Relaxed point defects in SbP3Ga4 (I-42m)

Each is one defect in a periodic cell, named by the atoms that it adds and removes. Nearby atoms may have rearranged, and its site needn't be the most stable one. Unless it was free, the lattice is the bulk crystal's, which may come from another functional.

Ga in place of one P atom (Ga65P47Sb16, charge -2), relaxed in r2SCAN+rVV10:
128
Lattice="0 -11.206 -11.1754 -11.206 0 -11.1754 11.206 0 -11.1754" pbc="T T T"
Ga -1.244 -9.96 -29.456
Sb -2.765 -8.445 -27.974
P -5.6 -11.204 -27.932
Ga -4.284 -9.878 -26.485
Ga 1.293 -9.904 -26.492
Ga -1.303 -6.906 -26.5
P 5.581 -8.406 -25.157
P 8.396 -11.2 -25.143
P -0.002 -8.399 -25.149
Ga -7.087 -9.682 -23.843
Ga -1.5 -9.704 -23.826
Ga 4.09 -9.708 -23.829
Ga -4.096 -7.098 -23.827
Ga 1.497 -7.101 -23.822
Ga -1.511 -4.094 -23.827
Sb 5.595 -11.2 -22.356
P -8.367 -8.415 -22.384
P -2.802 -8.406 -22.352
P 2.8 -8.401 -22.351
Sb -0.004 -5.595 -22.355
Sb -11.175 -11.175 -22.325
Ga -4.116 -9.708 -20.887
Ga 1.499 -9.709 -20.885
Ga 7.115 -9.71 -20.885
Ga -7.122 -7.097 -20.88
Ga -1.503 -7.099 -20.886
Ga 4.111 -7.098 -20.886
Ga -4.105 -4.102 -20.89
Ga 1.493 -4.091 -20.88
Ga -1.502 -1.474 -20.889
Ga -9.675 -9.644 -20.848
P -2.802 -11.204 -19.559
P 2.801 -11.204 -19.553
P -5.61 -8.405 -19.558
P -0.001 -8.403 -19.556
P 5.607 -8.402 -19.558
P -2.804 -5.602 -19.555
P 2.799 -5.601 -19.56
P -0.01 -2.794 -19.555
P 5.599 -2.799 -19.552
Ga 11.203 -8.398 -19.549
P -8.378 -5.569 -19.541
P -2.833 -0.029 -19.542
Ga -9.959 -6.848 -18.275
Ga -6.936 -9.9 -18.229
Ga -1.304 -9.905 -18.226
Ga 4.313 -9.904 -18.231
Ga -4.317 -6.901 -18.233
Ga 1.3 -6.899 -18.227
Ga 6.932 -6.906 -18.229
Ga -6.885 -4.297 -18.243
Ga -1.307 -4.293 -18.226
Ga 4.308 -4.306 -18.226
Ga -4.325 -1.305 -18.246
Ga 1.291 -1.271 -18.236
P -5.615 -11.197 -16.765
Sb -8.446 -8.369 -16.79
Sb -2.808 -8.398 -16.765
Sb 2.802 -8.407 -16.765
P -5.609 -5.603 -16.754
P -0.005 -5.601 -16.76
P 5.61 -5.611 -16.765
Sb -8.397 -2.809 -16.762
Sb -2.808 -2.789 -16.76
Sb 2.79 -2.801 -16.779
P -11.183 -5.563 -16.72
P -0.025 -0.04 -16.721
Ga -4.312 -9.901 -15.295
Ga 1.299 -9.899 -15.286
Ga -6.928 -6.926 -15.308
Ga -1.305 -6.906 -15.287
Ga 4.305 -6.903 -15.293
Ga -9.918 -4.272 -15.266
Ga -4.3 -4.301 -15.294
Ga 1.31 -4.303 -15.292
Ga 6.909 -4.297 -15.305
Ga -6.909 -1.297 -15.294
Ga -1.289 -1.326 -15.264
Ga 4.294 -1.306 -15.305
P 2.802 -11.203 -13.965
P -0.004 -8.403 -13.962
P 5.621 -8.399 -13.982
P -8.406 -5.598 -13.967
P -2.806 -5.603 -13.965
P 2.803 -5.606 -13.965
P 8.407 -5.603 -13.981
P -5.604 -2.799 -13.964
P 0.005 -2.819 -13.957
P 5.604 -2.8 -13.976
P -2.805 -0.001 -13.969
P 2.795 0 -13.981
Ga -4.125 -7.12 -12.668
Ga -1.505 -9.705 -12.62
Ga 1.5 -7.103 -12.621
Ga -7.108 -4.103 -12.634
Ga -1.485 -4.114 -12.629
Ga 4.104 -4.101 -12.646
Ga -9.728 -1.483 -12.629
Ga -4.102 -1.494 -12.633
Ga 1.503 -1.505 -12.65
Ga 7.1 -1.5 -12.643
P -2.846 -8.391 -11.211
Sb -5.592 -5.596 -11.178
Sb -0.038 -5.632 -11.153
Sb 5.603 -5.607 -11.177
P -8.408 -2.794 -11.175
P -2.805 -2.805 -11.173
P 2.797 -2.804 -11.179
P 8.405 -2.798 -11.176
Sb -5.623 -0.003 -11.178
Sb -0.003 -0.004 -11.178
Ga -1.543 -7.16 -9.673
Ga -4.108 -4.09 -9.683
Ga 1.496 -4.124 -9.714
Ga -7.107 -1.508 -9.683
Ga -1.499 -1.509 -9.704
Ga 4.098 -1.5 -9.715
P -2.818 -5.584 -8.401
P 0.002 -2.807 -8.378
P 5.598 -2.801 -8.392
P -8.394 -0.013 -8.402
Ga -1.296 -4.33 -7.057
Ga -4.313 -1.294 -7.051
Ga 1.302 -1.307 -7.049
Sb -2.796 -2.799 -5.602
P -0.001 0.001 -5.583
Ga -1.315 -1.297 -4.115
P -0.008 -2.781 -2.781
